Relaxed point defects in Bi2W4Se5S3Cl3Br3 (P3)

Each is one defect in a periodic cell, named by the atoms that it adds and removes. Nearby atoms may have rearranged, and its site needn't be the most stable one. Unless it was free, the lattice is the bulk crystal's, which may come from another functional.

As in place of one Se atom (AsBi14Br21Cl21S21Se34W28, charge -1), relaxed in r2SCAN+rVV10:
140
Lattice="6.5705 0 -13.3764 3.2853 17.0708 0 16.4264 5.6903 0" pbc="T T T"
Bi 9.857 1.902 -13.357
Bi 9.861 9.483 -13.359
Bi 16.429 9.483 -13.36
Bi 23.001 9.481 -13.36
Bi 13.147 15.181 -13.371
Bi 19.715 15.177 -13.363
Bi 19.694 18.973 -13.363
Bi 22.995 20.861 -13.36
Bi 13.139 7.586 -13.35
Bi 19.711 7.589 -13.348
Bi 9.854 13.283 -13.348
Bi 16.424 13.282 -13.35
Bi 22.994 13.277 -13.347
Cl 8.773 3.824 -11.779
Cl 15.343 3.83 -11.781
Cl 12.019 5.677 -11.786
Cl 18.583 5.686 -11.781
Cl 8.783 7.561 -11.778
Cl 15.352 7.56 -11.779
Cl 21.923 7.559 -11.783
Cl 12.06 9.517 -11.775
Cl 18.629 9.516 -11.777
Cl 8.731 11.377 -11.778
Cl 15.298 11.375 -11.778
Cl 21.87 11.374 -11.779
Cl 12.071 13.257 -11.784
Cl 18.638 13.252 -11.78
Cl 8.773 15.208 -11.778
Cl 15.345 15.21 -11.78
Cl 21.917 15.208 -11.777
Cl 12.017 17.067 -11.786
Cl 18.581 17.066 -11.782
Cl 15.359 18.936 -11.792
Cl 21.917 18.941 -11.783
Se 6.573 7.591 -8.605
Se 13.139 7.584 -8.602
Se 19.709 7.578 -8.608
Se 9.858 13.28 -8.605
Se 16.433 13.272 -8.602
Se 13.146 18.958 -8.608
Se 19.71 18.964 -8.603
S 6.576 1.893 -8.45
S 8.208 4.748 -8.436
S 11.493 4.736 -8.436
S 14.779 4.74 -8.433
S 9.858 7.587 -8.434
S 16.428 7.58 -8.434
S 8.212 10.433 -8.434
S 11.5 10.436 -8.432
S 14.785 10.425 -8.433
S 18.073 10.431 -8.435
S 21.359 10.432 -8.437
S 13.15 13.274 -8.435
S 19.721 13.275 -8.435
S 8.205 16.126 -8.438
S 11.507 16.119 -8.438
S 14.79 16.119 -8.436
S 18.071 16.115 -8.434
S 21.355 16.126 -8.434
S 16.43 18.96 -8.436
S 22.999 18.968 -8.435
S 21.347 21.806 -8.437
W 4.954 2.843 -6.937
W 8.188 2.842 -6.936
W 11.513 2.849 -6.933
W 6.573 5.677 -6.931
W 9.854 5.688 -6.93
W 13.138 5.668 -6.929
W 16.423 5.683 -6.927
W 19.707 5.668 -6.932
W 8.227 8.547 -6.928
W 11.482 8.542 -6.928
W 14.799 8.538 -6.928
W 18.055 8.538 -6.933
W 6.571 11.382 -6.925
W 9.858 11.365 -6.929
W 13.145 11.378 -6.925
W 16.432 11.358 -6.929
W 19.717 11.377 -6.93
W 8.198 14.235 -6.933
W 11.518 14.234 -6.933
W 14.776 14.23 -6.929
W 18.09 14.23 -6.928
W 21.344 14.234 -6.928
W 13.15 17.048 -6.931
W 9.858 17.081 -6.938
W 16.43 17.063 -6.926
W 19.714 17.051 -6.928
W 18.052 19.918 -6.928
W 21.366 19.923 -6.929
Se 3.302 1.894 -5.279
Se 6.573 7.586 -5.274
Se 13.139 7.583 -5.275
Se 9.858 13.285 -5.278
Se 16.432 13.272 -5.275
Se 8.227 16.133 -5.253
Se 11.492 16.141 -5.252
Se 13.126 18.965 -5.279
Se 19.711 18.965 -5.274
As 6.565 1.891 -5.206
Se 4.939 4.729 -5.249
Se 8.21 4.722 -5.249
Se 11.492 4.741 -5.248
Se 14.784 4.734 -5.245
Se 9.848 7.58 -5.245
Se 16.425 7.58 -5.246
Se 4.935 10.429 -5.244
Se 8.215 10.441 -5.245
Se 11.503 10.43 -5.245
Se 14.788 10.434 -5.245
Se 18.082 10.422 -5.248
Se 6.568 13.28 -5.246
Se 13.137 13.277 -5.246
Se 19.713 13.268 -5.245
Se 14.79 16.115 -5.245
Se 18.073 16.123 -5.244
Se 16.416 18.961 -5.245
Se 21.354 21.816 -5.246
Br 4.349 3.832 -1.771
Br 10.93 3.829 -1.77
Br 7.704 5.714 -1.773
Br 14.273 5.702 -1.769
Br 4.365 7.545 -1.767
Br 10.936 7.547 -1.768
Br 17.503 7.548 -1.771
Br 7.639 9.519 -1.765
Br 14.209 9.517 -1.768
Br 4.422 11.394 -1.766
Br 10.991 11.392 -1.767
Br 17.561 11.394 -1.768
Br 7.653 13.234 -1.772
Br 14.222 13.234 -1.767
Br 4.35 15.206 -1.769
Br 10.922 15.213 -1.764
Br 17.496 15.208 -1.764
Br 7.703 17.087 -1.777
Br 14.275 17.081 -1.771
Br 10.947 18.944 -1.798
Br 17.507 18.924 -1.767
Bi 6.579 3.785 -0.003
